Relaxed structures from a DFT study of a free-standing (101) film of 5 cation layers cut from tetragonal (P42/nmc) HfO2; indexed on a 3.6 × 3.6 × 5.2 Å cell, with 4 × (O replaced by 2 F) on each face per 45 Å² cell

They can include metastable forms, forms that only their symmetry keeps from distorting, and reference structures, such as a clean host or a free molecule. Many lattices were held, and may come from another functional. Learned potentials proposed many of the starting structures, and made any amorphous part.

A film (16 F, 20 Hf and 32 O atoms), relaxed in r2SCAN+rVV10:
68
Lattice="7.1306 0 0 3.5653 6.2695 0 0 0 31.3" pbc="T T F"
F 5.54 1.711 6.998
F 7.264 4.001 7.531
F 3.137 1.801 8.116
F 9.486 5.751 8.304
F 4.705 6.194 8.331
Hf 5.103 1.358 8.774
O 5.009 3.453 9.163
F 7.195 6.049 9.227
Hf 7.027 3.98 9.417
O 6.964 1.88 9.602
O 9.02 3.472 9.646
Hf 3.558 4.726 9.647
Hf 1.816 1.358 9.654
F 3.76 1.708 10.564
O 5.023 5.844 10.629
F 9.225 6.043 10.689
O 6.968 4.198 11.577
O 3.511 4.244 11.737
O 1.724 1.73 11.918
O 5.413 1.578 12.417
Hf 5.367 5.523 12.57
Hf 3.58 2.428 12.694
Hf 9.012 5.696 12.747
Hf 7.156 2.524 12.76
O 3.521 0.127 13.202
O 0.119 0.14 13.337
O 5.325 3.776 13.604
O 8.837 3.797 13.573
O 3.52 2.297 14.735
O 7.143 2.331 14.789
O 8.94 5.939 14.994
O 5.344 5.848 15.165
Hf 5.363 3.637 15.642
Hf 8.893 3.594 15.633
Hf 3.557 0.431 15.657
Hf 7.157 0.474 15.666
O 7.141 4.49 16.134
O 3.544 4.399 16.305
O 1.776 1.736 16.511
O 5.397 1.771 16.564
O 3.594 0.292 17.696
O 7.21 0.272 17.727
O 8.8 3.928 17.963
O 5.398 3.941 18.096
Hf 1.762 1.545 18.54
Hf 5.339 1.639 18.605
Hf 3.473 4.641 18.552
Hf 7.118 4.814 18.73
O 3.506 2.49 18.882
O 7.195 2.338 19.381
O 8.972 6.094 19.563
O 5.514 6.138 19.721
F 3.259 4.294 20.61
F 5.159 2.36 20.735
O 7.459 4.493 20.67
Hf 7.102 2.709 21.645
O 7.028 0.595 21.653
O 1.955 2.187 21.696
Hf 8.926 5.61 21.653
Hf 1.891 0.087 21.881
O 3.909 0.614 22.137
F 5.288 4.287 22.073
Hf 3.815 2.709 22.526
F 7.779 4.141 22.968
F 2.997 4.586 22.996
F 5.78 2.265 23.183
F 1.654 0.068 23.767
F 3.378 2.358 24.302

A film (16 F, 20 Hf and 32 O atoms), relaxed in r2SCAN+rVV10:
68
Lattice="7.1306 0 0 3.5653 6.2695 0 0 0 31.3" pbc="T T F"
F 1.596 1.445 7.004
F 6.31 4.24 7.78
F 4.012 2.896 8.247
F 6.488 1.549 8.422
O 3.389 0.39 8.78
Hf 1.587 1.439 8.873
O 8.595 3.498 8.855
F 4.363 5.707 8.861
Hf 7.072 4.712 9.454
Hf 4.882 1.442 9.647
Hf 3.191 4.22 9.638
F 5.454 3.488 10.115
O 8.896 5.737 10.106
O 3.085 2.32 10.452
F 7.414 1.383 10.618
F 5.949 5.852 10.916
O 7.697 3.929 11.475
O 3.554 4.615 11.596
O 5.088 1.452 11.768
Hf 8.766 5.525 12.39
Hf 6.928 2.363 12.549
Hf 3.443 2.657 12.618
O 1.762 1.549 12.731
Hf 5.064 5.761 12.799
O 5.335 3.719 13.19
O 6.771 0.319 13.296
O 7.095 5.877 13.398
O 9.387 4.006 13.685
O 4.062 1.992 14.477
O 7.134 2.567 14.564
O 5.037 5.749 14.882
Hf 5.236 3.56 15.376
Hf 3.352 0.346 15.512
O 8.891 5.892 15.514
Hf 7.017 0.698 15.595
Hf 8.705 3.783 15.669
O 1.803 1.753 16.196
O 6.845 4.569 16.161
O 3.543 3.983 16.343
O 5.789 2.031 16.657
O 0.379 0.094 17.495
O 3.636 0.468 17.536
O 8.639 3.891 17.826
Hf 1.701 1.568 18.371
O 5.34 3.981 18.445
Hf 3.366 4.616 18.453
Hf 5.237 1.786 18.608
Hf 7.046 4.998 18.644
O 3.378 2.544 18.875
O 7.193 2.173 19.363
O 9.016 6.131 19.374
O 2.159 0.083 19.697
F 3.296 4.379 20.528
O 7.597 4.45 20.486
F 5.137 2.34 20.702
Hf 7.138 2.734 21.534
O 7.052 0.616 21.608
Hf 8.955 5.621 21.558
O 1.972 2.237 21.763
Hf 1.912 0.144 21.851
F 5.351 4.329 21.907
O 3.951 0.633 22.076
Hf 3.862 2.731 22.506
F 7.792 4.254 22.827
F 3.04 4.606 22.917
F 5.847 2.348 23.116
F 1.733 0.023 23.738
F 3.485 2.389 24.296
